Relaxed surfaces of RhIrC4N4 (I4/m)

Miller indices refer to the conventional cell with roughly a = 7.2 Å, c = 5.7 Å. A slab's termination, or an adsorbate's site, needn't be the most stable one. Unless it was free, the lattice is the bulk crystal's, which may come from another functional.

A (001) slab (16 C, 4 Ir, 16 N and 4 Rh atoms), relaxed in r2SCAN+rVV10:
40
Lattice="7.1255 0 0 0 7.1255 0 0 0 22.8248" pbc="T T F"
Ir 0 0 7.234
C 5.634 1.271 7.176
C 1.271 1.491 7.176
N 4.786 2.066 7.154
N 2.066 2.34 7.154
Rh 3.563 3.563 7.241
N 5.06 4.786 7.154
N 2.34 5.06 7.154
C 5.854 5.634 7.176
C 1.491 5.854 7.176
Rh 0 0 10.025
N 1.588 1.131 10.029
N 5.994 1.588 10.029
C 2.364 1.995 10.009
C 5.131 2.364 10.009
Ir 3.563 3.563 9.985
C 1.995 4.762 10.009
C 4.762 5.131 10.009
N 1.131 5.538 10.029
N 5.538 5.994 10.029
Ir 0 0 12.84
C 5.557 1.199 12.816
C 1.199 1.568 12.816
N 4.694 1.975 12.796
N 1.975 2.431 12.796
Rh 3.563 3.563 12.8
N 5.15 4.694 12.796
N 2.431 5.15 12.796
C 5.927 5.557 12.816
C 1.568 5.927 12.816
Rh 0 0 15.584
C 2.292 2.072 15.648
C 5.054 2.292 15.648
Ir 3.563 3.563 15.59
C 2.072 4.834 15.648
C 4.834 5.054 15.648
N 1.497 1.223 15.67
N 5.902 1.497 15.67
N 1.223 5.628 15.67
N 5.628 5.902 15.67

A (111) slab (24 C, 6 Ir, 24 N and 6 Rh atoms), relaxed in r2SCAN+rVV10 with the first 20 atoms held:
60
Lattice="9.0977 0 0 -3.517 8.3905 0 0 0 24.6386" pbc="T T F"
N 0.874 5.058 10.932
C 7.545 1.367 10.959
N 3.295 1.552 11.122
C 2.688 0.562 11.171
Rh 4.549 3.026 11.379
Ir -1.758 7.221 11.379
N 5.803 4.499 11.635
C 6.41 5.489 11.587
N 8.224 0.994 11.825
C 1.552 4.684 11.799
N 5.423 2.032 12.814
C -0.52 6.732 12.84
N 4.327 6.917 13.004
C 3.72 5.927 13.052
Rh 0 0 13.26
Ir 2.79 4.195 13.26
N 1.254 1.473 13.516
C 1.861 2.463 13.468
C 6.101 1.658 13.68
N 0.158 6.358 13.706
N 6.421 1.763 6.438
C 0.108 6.127 7.212
C 5.971 1.965 7.514
N -0.745 6.878 7.539
C 2.789 6.568 7.593
N 3.433 7.533 7.556
Rh 7.962 0.763 7.698
N 0.011 2.32 7.65
C 0.641 3.298 7.671
Ir 1.673 4.972 7.721
C 3.018 4.197 8.932
N -3.423 8.224 8.903
N -1.237 4.571 9.324
C 7.273 3.574 9.364
Ir 6.379 1.836 9.494
Rh 0.019 6.023 9.507
C 5.364 0.137 9.679
N 1.216 7.554 9.729
N 3.704 3.902 9.827
C -2.868 7.758 9.813
C 3.9 3.658 14.826
N -2.672 7.514 14.811
N -0.184 3.862 14.91
C -0.815 2.889 14.96
Ir 7.268 1.19 15.145
Rh 1.013 5.393 15.132
N 2.269 6.845 15.314
C 2.857 7.842 15.275
N 4.455 3.192 15.736
C -1.986 7.219 15.707
Rh 5.684 2.263 16.941
Ir -0.641 6.444 16.918
N 4.538 0.706 16.988
C -1.757 4.848 17.045
C 0.391 8.118 16.967
C 7.675 1.061 17.125
N 6.697 3.883 17.083
N 1.777 4.538 17.1
C 0.924 5.289 17.426
N 7.226 1.262 18.201

A (111) slab (24 C, 6 Ir, 24 N and 6 Rh atoms), relaxed in r2SCAN+rVV10 with the first 32 atoms held:
60
Lattice="9.0977 0 0 -3.517 8.3905 0 0 0 28.3482" pbc="T T F"
Ir 7.339 1.17 11.352
Rh 1.032 5.365 11.352
N 2.286 6.838 11.609
C 2.893 7.828 11.56
N 4.707 3.333 11.799
C -1.965 7.023 11.772
C 8.577 0.681 12.814
N 1.906 4.371 12.787
N 4.327 0.866 12.977
C 0.203 8.266 13.025
Rh 5.581 2.339 13.234
Ir -0.727 6.534 13.234
C -1.656 4.803 13.442
N 6.835 3.813 13.49
N 0.158 0.307 13.68
C 2.584 3.998 13.654
N 6.455 1.346 14.668
C 0.511 6.046 14.695
C 4.752 5.241 14.907
N 5.358 6.231 14.858
Ir 3.822 3.509 15.115
Rh -2.485 7.704 15.115
C 2.893 1.777 15.323
N 2.286 0.787 15.371
C 7.133 0.972 15.535
N 1.19 5.672 15.561
N -1.611 6.711 16.55
C 5.06 3.02 16.576
N 0.81 3.205 16.74
C 0.203 2.215 16.788
Ir 8.371 0.483 16.996
Rh 2.064 4.679 16.996
N 7.451 1.105 8.318
C 1.13 5.421 9.062
C 6.96 1.294 9.379
C 3.787 5.877 9.437
N 0.299 6.202 9.379
N 4.406 6.857 9.393
Rh 8.951 0.068 9.6
N 1.034 1.609 9.611
C 1.666 2.586 9.616
Ir 2.692 4.274 9.613
C 4.03 3.575 10.878
N -2.516 7.482 10.855
C -0.869 2.932 11.205
N -0.262 3.921 11.16
C 3.964 7.111 17.144
N 3.358 6.123 17.188
N 5.612 2.562 17.493
C -0.935 6.468 17.471
N 5.578 0.044 18.737
Rh 6.759 1.584 18.748
Ir 0.404 5.77 18.735
C 1.43 7.457 18.732
C -0.691 4.166 18.911
C 8.751 0.359 18.969
N -1.311 3.187 18.955
N 2.797 3.841 18.97
C 1.965 4.622 19.286
N 8.259 0.548 20.03

A (211) slab (32 C, 8 Ir, 32 N and 8 Rh atoms), relaxed in r2SCAN+rVV10 with the first 30 atoms held:
80
Lattice="5.778 0 0 3.2495 17.903 0 0 0 25.4454" pbc="T T F"
N 1.334 3.493 10.521
N 2.958 12.444 10.521
C 1.382 7.104 11.029
C 3.007 16.056 11.029
Rh 3.009 4.077 11.335
Rh 4.634 13.028 11.335
C 4.637 1.05 11.641
C 6.261 10.001 11.641
N 4.685 4.661 12.148
N 6.309 13.613 12.148
C 5.696 5.167 12.414
C 7.321 14.118 12.414
N 4.693 0.423 12.617
N 6.318 9.374 12.617
Ir 1.625 6.116 12.723
Ir 3.25 15.067 12.723
N 2.71 2.857 12.828
N 4.335 11.808 12.828
C 3.331 7.064 13.032
C 4.956 16.016 13.032
N 4.343 7.57 13.298
N 5.968 16.521 13.298
C 2.766 2.23 13.805
C 4.391 11.181 13.805
Rh 6.018 8.154 14.111
Rh 7.643 17.105 14.111
C 1.868 5.127 14.417
C 3.493 14.078 14.417
N 1.916 8.738 14.924
N 3.541 17.69 14.924
N 5.607 1.61 7.046
N 6.871 10.487 7.035
Ir 4.601 16.011 7.384
C 6.35 16.592 7.51
N 7.437 16.979 7.702
C 4.974 2.051 7.946
C 6.378 11.048 7.955
N 5.601 7.874 8.316
Rh 3.252 17.845 8.542
Rh 7.218 8.953 8.592
C 4.895 7.015 8.68
C 4.851 14.819 8.786
N 3.223 9.697 9.081
N 1.681 0.649 9.26
C 4.157 6.057 9.278
C 2.735 1.063 9.523
C 4.243 10.099 9.481
N 4.955 14.16 9.743
Ir 4.496 1.917 9.897
N 3.559 5.273 9.905
Ir 6.042 10.925 9.934
N 1.603 7.685 10.045
N 3.065 16.622 10.022
C 6.136 2.914 10.276
C 7.732 11.903 10.29
C 1.267 0.366 15.17
C 2.921 9.28 15.155
N 1.809 4.561 15.423
N 3.271 13.498 15.4
Ir 2.906 1.363 15.549
Ir 4.61 10.258 15.511
N 7.093 15.91 15.54
N 5.697 7.022 15.703
C 4.668 2.217 15.922
C 6.409 11.084 15.964
N 5.721 2.63 16.186
C 6.495 15.126 16.167
N 7.429 11.485 16.364
C 5.801 6.363 16.659
C 5.757 14.168 16.765
Rh 1.622 3.338 16.903
Rh 3.434 12.229 16.853
N 5.051 13.308 17.129
C 2.429 1.228 17.5
C 4.275 10.134 17.49
N 3.215 4.204 17.743
C 4.302 4.59 17.935
Ir 6.051 5.171 18.061
N 1.795 1.67 18.4
N 3.781 10.695 18.411

A (211) slab (16 C, 4 Ir, 16 N and 4 Rh atoms), relaxed in r2SCAN+rVV10 with the first 14 atoms held:
40
Lattice="5.778 0 0 1.6248 8.9515 0 0 0 25.34" pbc="T T F"
N 1.334 3.493 10.521
C 1.382 7.104 11.029
Rh 3.009 4.077 11.335
C 4.637 1.05 11.641
N 4.685 4.661 12.148
C 5.696 5.167 12.414
N 4.693 0.423 12.617
Ir 1.625 6.116 12.723
N 2.71 2.857 12.828
C 3.331 7.064 13.032
N 4.343 7.57 13.298
C 2.766 2.23 13.805
Rh 6.018 8.154 14.111
C 1.868 5.127 14.417
N 5.607 1.619 7.044
Ir 2.973 7.066 7.389
C 4.722 7.648 7.513
N 5.811 8.032 7.702
C 4.974 2.056 7.946
Rh 1.626 8.897 8.544
C 3.227 5.866 8.785
N 1.679 0.653 9.263
C 2.733 1.066 9.527
N 3.335 5.2 9.735
Ir 4.495 1.919 9.9
N 1.437 7.672 10.023
C 6.132 2.921 10.275
N 1.942 8.758 14.917
C 1.314 0.353 15.161
N 1.654 4.555 15.407
Ir 3.001 1.325 15.523
N 5.478 6.959 15.538
C 4.798 2.151 15.973
C 4.883 6.18 16.174
N 5.819 2.548 16.376
C 4.145 5.225 16.774
Rh 1.821 3.292 16.864
N 3.437 4.367 17.136
C 2.672 1.202 17.5
N 2.176 1.761 18.42
